Relaxed structures from a DFT study of the reaction N-AlEt2* + H → N-AlEt(CH2CH2)* + H2 (hydrogen abstraction by a radical; following N-H* + AlEt3 → N-AlEt2* + C2H6; the grafted Al is bonded to one N and one NH2 of the surface) on AlN(10-10), with one NH2 on each top Al and one H on each top N

They can include metastable forms, forms that only their symmetry keeps from distorting, and reference structures, such as a clean host or a free molecule. Many lattices were held, and may come from another functional. Learned potentials proposed many of the starting structures, and made any amorphous part.

A slab (49 Al, 4 C, 44 H and 60 N atoms, net moment 1 μB), relaxed in r2SCAN+rVV10 with the first 72 atoms held:
157
Lattice="10.556 0 0 -4.6852 8.7729 0 0 0 30" pbc="T T F"
H 1.182 0.505 6
H 3.92 1.971 6
H 6.657 3.428 6
H -1.161 4.895 6
H 1.577 6.352 6
H 4.315 7.818 6
H 2.739 0.37 6.476
H 5.476 1.83 6.475
H 8.215 3.294 6.476
H 0.396 4.754 6.476
H 3.135 6.218 6.476
H 5.872 7.679 6.476
N 1.778 0.233 6.77
N 4.515 1.695 6.77
N 7.253 3.156 6.77
N -0.566 4.62 6.77
N 2.173 6.081 6.771
N 4.91 7.544 6.77
H 8.093 1.277 7.665
H 0.274 2.738 7.665
H 3.012 4.201 7.665
H 5.75 5.662 7.665
H -2.068 7.125 7.665
H 0.67 8.586 7.665
Al 1.391 0.721 8.49
Al 4.128 2.183 8.49
Al 6.866 3.645 8.49
Al -0.952 5.107 8.49
Al 1.786 6.569 8.49
Al 4.524 8.031 8.49
N 8.298 0.921 8.608
N 0.48 2.384 8.607
N 3.218 3.846 8.607
N 5.956 5.308 8.607
N -1.863 6.77 8.607
N 0.875 8.232 8.607
N 3.023 0.95 9.423
N 5.761 2.412 9.423
N -2.057 3.875 9.423
N 0.681 5.337 9.423
N 3.418 6.799 9.423
N -4.4 8.261 9.423
Al 6.633 0.752 9.457
Al 9.371 2.214 9.457
Al 1.553 3.676 9.457
Al 4.29 5.138 9.457
Al 7.028 6.6 9.457
Al -0.79 8.062 9.457
Al 0.003 0.001 11.213
N 6.924 0.212 11.232
Al 2.741 1.463 11.213
N -0.894 1.674 11.232
Al 5.479 2.925 11.213
N 1.844 3.136 11.232
Al -2.339 4.387 11.213
N 4.581 4.598 11.232
Al 0.398 5.849 11.213
N -3.237 6.06 11.232
Al 3.136 7.311 11.213
N -0.499 7.522 11.232
Al 5.278 0.001 12.131
N 1.648 0.214 12.116
Al 8.016 1.463 12.131
N 4.386 1.676 12.116
Al 0.198 2.925 12.131
N 7.124 3.138 12.116
Al 2.936 4.387 12.131
N -0.694 4.6 12.116
Al 5.673 5.849 12.131
N 2.043 6.062 12.116
Al -2.145 7.311 12.131
N 4.781 7.524 12.116
Al 1.369 0.733 13.902
N 8.294 0.943 13.916
Al 4.108 2.194 13.9
N 0.478 2.409 13.919
Al 6.846 3.658 13.903
N 3.215 3.869 13.919
Al -0.964 5.123 13.909
N 5.949 5.33 13.919
Al 1.766 6.579 13.913
N -1.864 6.792 13.915
Al 4.494 8.039 13.908
N 0.874 8.253 13.919
Al 6.655 0.726 14.819
N 3.02 0.94 14.791
Al -1.172 2.197 14.81
N 5.755 2.401 14.794
Al 1.569 3.663 14.82
N -2.06 3.872 14.794
Al 4.301 5.123 14.821
N 0.677 5.335 14.826
Al -3.511 6.583 14.811
N 3.403 6.794 14.829
Al -0.771 8.035 14.814
N 6.143 8.251 14.789
Al 10.536 0.027 16.556
N 6.935 0.208 16.615
Al 2.725 1.495 16.559
N 9.649 1.676 16.596
Al 5.455 2.952 16.561
N 1.847 3.154 16.607
Al -2.349 4.418 16.563
N 4.578 4.611 16.607
Al 0.43 5.861 16.629
N -3.219 6.075 16.597
Al 3.095 7.295 16.631
N -0.484 7.51 16.604
N 1.647 0.205 17.372
N 4.397 1.645 17.406
N 7.12 3.138 17.389
N -0.688 4.564 17.433
N 4.794 7.505 17.425
Al 8.013 1.48 17.524
Al 0.216 2.881 17.53
Al 2.942 4.391 17.548
Al 5.706 5.826 17.523
Al -2.133 7.335 17.517
Al 0.599 8.76 17.487
N 2.038 6.061 17.593
H 1.428 0.605 18.303
H 4.158 2.018 18.339
H 6.898 3.523 18.322
H -0.836 4.84 18.407
H 4.675 7.791 18.399
N 0.596 2.261 19.198
N 3.392 3.773 19.214
N 6.134 5.287 19.219
N 8.084 1.235 19.333
N -1.883 7.148 19.303
N 0.955 8.276 19.269
H 4.363 3.919 19.473
H 7.036 5.66 19.511
Al 1.788 6.521 19.473
H 6.306 0.203 19.632
H 1.458 2.546 19.647
H 8.672 0.588 19.842
H -1.29 6.505 19.806
H 0.088 8.307 19.807
H 7.977 2.06 19.914
H -0.123 2.157 19.901
H 5.505 5.437 19.998
H -2.524 7.573 19.961
H 2.854 3.951 20.053
H 4.297 7.162 20.114
H -0.291 4.915 20.255
C 0.591 5.431 20.659
C 3.389 6.923 20.686
H 1.209 4.6 21.026
H 3.059 7.858 21.161
H 4.348 5.083 21.549
H -0.528 7.061 21.644
C 3.671 5.914 21.713
C 0.175 6.258 21.891
H 1.04 6.74 22.358
H -0.303 5.647 22.664
H 3.153 5.922 22.665

A slab (49 Al, 4 C, 44 H and 60 N atoms, net moment 1 μB), relaxed in r2SCAN+rVV10 with the first 72 atoms held:
157
Lattice="10.556 0 0 -4.6852 8.7729 0 0 0 30" pbc="T T F"
H 1.182 0.505 6
H 3.92 1.971 6
H 6.657 3.428 6
H -1.161 4.895 6
H 1.577 6.352 6
H 4.315 7.818 6
H 2.739 0.37 6.476
H 5.476 1.83 6.475
H 8.215 3.294 6.476
H 0.396 4.754 6.476
H 3.135 6.218 6.476
H 5.872 7.679 6.476
N 1.778 0.233 6.77
N 4.515 1.695 6.77
N 7.253 3.156 6.77
N -0.566 4.62 6.77
N 2.173 6.081 6.771
N 4.91 7.544 6.77
H 8.093 1.277 7.665
H 0.274 2.738 7.665
H 3.012 4.201 7.665
H 5.75 5.662 7.665
H -2.068 7.125 7.665
H 0.67 8.586 7.665
Al 1.391 0.721 8.49
Al 4.128 2.183 8.49
Al 6.866 3.645 8.49
Al -0.952 5.107 8.49
Al 1.786 6.569 8.49
Al 4.524 8.031 8.49
N 8.298 0.921 8.608
N 0.48 2.384 8.607
N 3.218 3.846 8.607
N 5.956 5.308 8.607
N -1.863 6.77 8.607
N 0.875 8.232 8.607
N 3.023 0.95 9.423
N 5.761 2.412 9.423
N -2.057 3.875 9.423
N 0.681 5.337 9.423
N 3.418 6.799 9.423
N -4.4 8.261 9.423
Al 6.633 0.752 9.457
Al 9.371 2.214 9.457
Al 1.553 3.676 9.457
Al 4.29 5.138 9.457
Al 7.028 6.6 9.457
Al -0.79 8.062 9.457
Al 0.003 0.001 11.213
N 6.924 0.212 11.232
Al 2.741 1.463 11.213
N -0.894 1.674 11.232
Al 5.479 2.925 11.213
N 1.844 3.136 11.232
Al -2.339 4.387 11.213
N 4.581 4.598 11.232
Al 0.398 5.849 11.213
N -3.237 6.06 11.232
Al 3.136 7.311 11.213
N -0.499 7.522 11.232
Al 5.278 0.001 12.131
N 1.648 0.214 12.116
Al 8.016 1.463 12.131
N 4.386 1.676 12.116
Al 0.198 2.925 12.131
N 7.124 3.138 12.116
Al 2.936 4.387 12.131
N -0.694 4.6 12.116
Al 5.673 5.849 12.131
N 2.043 6.062 12.116
Al -2.145 7.311 12.131
N 4.781 7.524 12.116
Al 1.368 0.732 13.902
N 8.292 0.942 13.915
Al 4.107 2.194 13.9
N 0.477 2.408 13.919
Al 6.844 3.658 13.902
N 3.213 3.869 13.919
Al -0.966 5.123 13.908
N 5.948 5.331 13.92
Al 1.764 6.579 13.913
N -1.866 6.792 13.916
Al 4.494 8.039 13.908
N 0.872 8.252 13.919
Al 6.653 0.727 14.817
N 3.019 0.941 14.792
Al 9.381 2.196 14.809
N 5.754 2.402 14.794
Al 1.567 3.662 14.82
N -2.062 3.872 14.793
Al 4.299 5.124 14.82
N 0.675 5.335 14.825
Al -3.513 6.584 14.813
N 3.402 6.794 14.826
Al -0.774 8.035 14.816
N 6.142 8.251 14.791
Al 10.533 0.027 16.558
N 6.932 0.208 16.611
Al 2.724 1.494 16.56
N 9.643 1.675 16.593
Al 5.452 2.954 16.561
N 1.843 3.153 16.607
Al -2.352 4.419 16.561
N 4.574 4.612 16.607
Al 0.428 5.864 16.628
N -3.223 6.074 16.602
Al 3.093 7.296 16.628
N -0.49 7.51 16.607
N 1.646 0.203 17.374
N 4.396 1.646 17.406
N 7.117 3.142 17.387
N -0.691 4.566 17.43
N 4.79 7.506 17.425
Al 8.005 1.482 17.523
Al 0.21 2.879 17.524
Al 2.938 4.393 17.545
Al 5.699 5.827 17.526
Al -2.138 7.332 17.523
Al 0.601 8.761 17.486
N 2.036 6.061 17.587
H 1.418 0.609 18.3
H 4.159 2.021 18.339
H 6.893 3.517 18.324
H -0.845 4.834 18.405
H 4.66 7.785 18.4
N 0.569 2.241 19.189
N 3.371 3.783 19.218
N 6.091 5.29 19.234
N 8.066 1.249 19.326
N -1.908 7.155 19.321
N 0.906 8.242 19.263
H 4.33 3.925 19.519
H 6.984 5.669 19.545
Al 1.808 6.525 19.471
H 6.189 0.173 19.711
H 1.417 2.512 19.667
H 0 8.199 19.739
H 8.565 0.551 19.858
H -0.168 2.09 19.863
H 7.931 2.056 19.925
H -1.431 6.441 19.853
H -2.566 7.613 19.94
H 2.785 3.898 20.033
H 5.436 5.47 19.985
H -0.173 4.838 20.176
H 4.285 7.386 20.228
C 0.597 5.447 20.671
C 3.4 6.925 20.683
H 3.703 5.926 21.025
H 0.044 6.261 21.171
H 1.554 3.614 21.435
H 7.597 0.03 21.792
C 1.191 4.582 21.795
C 2.861 7.72 21.789
H 2.03 5.07 22.299
H 0.449 4.349 22.567
H 2.269 7.259 22.57

A slab (49 Al, 4 C, 44 H and 60 N atoms, net moment 1 μB), relaxed in r2SCAN+rVV10 with the first 72 atoms held:
157
Lattice="10.556 0 0 -4.6852 8.7729 0 0 0 30" pbc="T T F"
H 1.182 0.505 6
H 3.92 1.971 6
H 6.657 3.428 6
H -1.161 4.895 6
H 1.577 6.352 6
H 4.315 7.818 6
H 2.739 0.37 6.476
H 5.476 1.83 6.475
H 8.215 3.294 6.476
H 0.396 4.754 6.476
H 3.135 6.218 6.476
H 5.872 7.679 6.476
N 1.778 0.233 6.77
N 4.515 1.695 6.77
N 7.253 3.156 6.77
N -0.566 4.62 6.77
N 2.173 6.081 6.771
N 4.91 7.544 6.77
H 8.093 1.277 7.665
H 0.274 2.738 7.665
H 3.012 4.201 7.665
H 5.75 5.662 7.665
H -2.068 7.125 7.665
H 0.67 8.586 7.665
Al 1.391 0.721 8.49
Al 4.128 2.183 8.49
Al 6.866 3.645 8.49
Al -0.952 5.107 8.49
Al 1.786 6.569 8.49
Al 4.524 8.031 8.49
N 8.298 0.921 8.608
N 0.48 2.384 8.607
N 3.218 3.846 8.607
N 5.956 5.308 8.607
N -1.863 6.77 8.607
N 0.875 8.232 8.607
N 3.023 0.95 9.423
N 5.761 2.412 9.423
N -2.057 3.875 9.423
N 0.681 5.337 9.423
N 3.418 6.799 9.423
N -4.4 8.261 9.423
Al 6.633 0.752 9.457
Al 9.371 2.214 9.457
Al 1.553 3.676 9.457
Al 4.29 5.138 9.457
Al 7.028 6.6 9.457
Al -0.79 8.062 9.457
Al 0.003 0.001 11.213
N 6.924 0.212 11.232
Al 2.741 1.463 11.213
N -0.894 1.674 11.232
Al 5.479 2.925 11.213
N 1.844 3.136 11.232
Al -2.339 4.387 11.213
N 4.581 4.598 11.232
Al 0.398 5.849 11.213
N -3.237 6.06 11.232
Al 3.136 7.311 11.213
N -0.499 7.522 11.232
Al 5.278 0.001 12.131
N 1.648 0.214 12.116
Al 8.016 1.463 12.131
N 4.386 1.676 12.116
Al 0.198 2.925 12.131
N 7.124 3.138 12.116
Al 2.936 4.387 12.131
N -0.694 4.6 12.116
Al 5.673 5.849 12.131
N 2.043 6.062 12.116
Al -2.145 7.311 12.131
N 4.781 7.524 12.116
Al 1.369 0.732 13.903
N 8.294 0.942 13.915
Al 4.108 2.193 13.9
N 0.478 2.408 13.919
Al 6.846 3.658 13.902
N 3.214 3.868 13.918
Al -0.964 5.123 13.908
N 5.95 5.331 13.92
Al 1.766 6.579 13.912
N -1.865 6.792 13.916
Al 4.496 8.039 13.907
N 0.873 8.252 13.919
Al 6.654 0.726 14.817
N 3.02 0.94 14.793
Al -1.173 2.195 14.809
N 5.756 2.401 14.794
Al 1.569 3.662 14.82
N -2.059 3.871 14.792
Al 4.301 5.122 14.819
N 0.677 5.335 14.825
Al -3.511 6.584 14.814
N 3.405 6.793 14.823
Al -0.772 8.034 14.817
N 6.143 8.252 14.792
Al 10.536 0.025 16.562
N 6.935 0.206 16.611
Al 2.727 1.492 16.562
N 9.645 1.674 16.594
Al 5.455 2.952 16.56
N 1.845 3.151 16.606
Al -2.35 4.418 16.559
N 4.579 4.609 16.605
Al 0.433 5.863 16.628
N -3.219 6.075 16.602
Al 3.1 7.295 16.621
N -0.486 7.509 16.608
N 1.65 0.2 17.379
N 4.4 1.643 17.407
N 7.121 3.141 17.386
N -0.687 4.566 17.428
N 4.793 7.503 17.426
Al 8.007 1.479 17.523
Al 0.213 2.879 17.523
Al 2.944 4.387 17.547
Al 5.703 5.824 17.524
Al -2.133 7.329 17.526
Al 0.603 8.759 17.486
N 2.045 6.06 17.581
H 1.425 0.611 18.304
H 4.159 2.022 18.338
H 6.896 3.515 18.322
H -0.848 4.835 18.401
H 4.659 7.773 18.403
N 0.565 2.246 19.189
N 3.374 3.776 19.216
N 6.103 5.284 19.228
N 8.053 1.244 19.328
N -1.889 7.151 19.325
N 0.919 8.242 19.266
H 4.337 3.916 19.505
H 6.994 5.662 19.544
Al 1.858 6.54 19.454
H 6.2 0.193 19.687
H 1.396 2.541 19.684
H 0.014 8.203 19.743
H -0.179 2.063 19.849
H 8.527 0.524 19.855
H 7.969 2.059 19.923
H -1.408 6.437 19.855
H -2.555 7.597 19.945
H 2.802 3.896 20.048
H 5.445 5.453 19.979
H -0.14 4.854 20.162
H 4.321 7.395 20.256
C 0.646 5.422 20.673
C 3.41 6.929 20.658
H 3.749 5.944 21.009
H 0.162 6.258 21.21
H 1.228 3.472 21.602
C 1.342 4.549 21.623
H 2.651 8.75 21.631
C 2.947 7.728 21.889
H 1.946 4.962 22.423
H 2.077 7.265 22.366
H 3.725 7.806 22.658
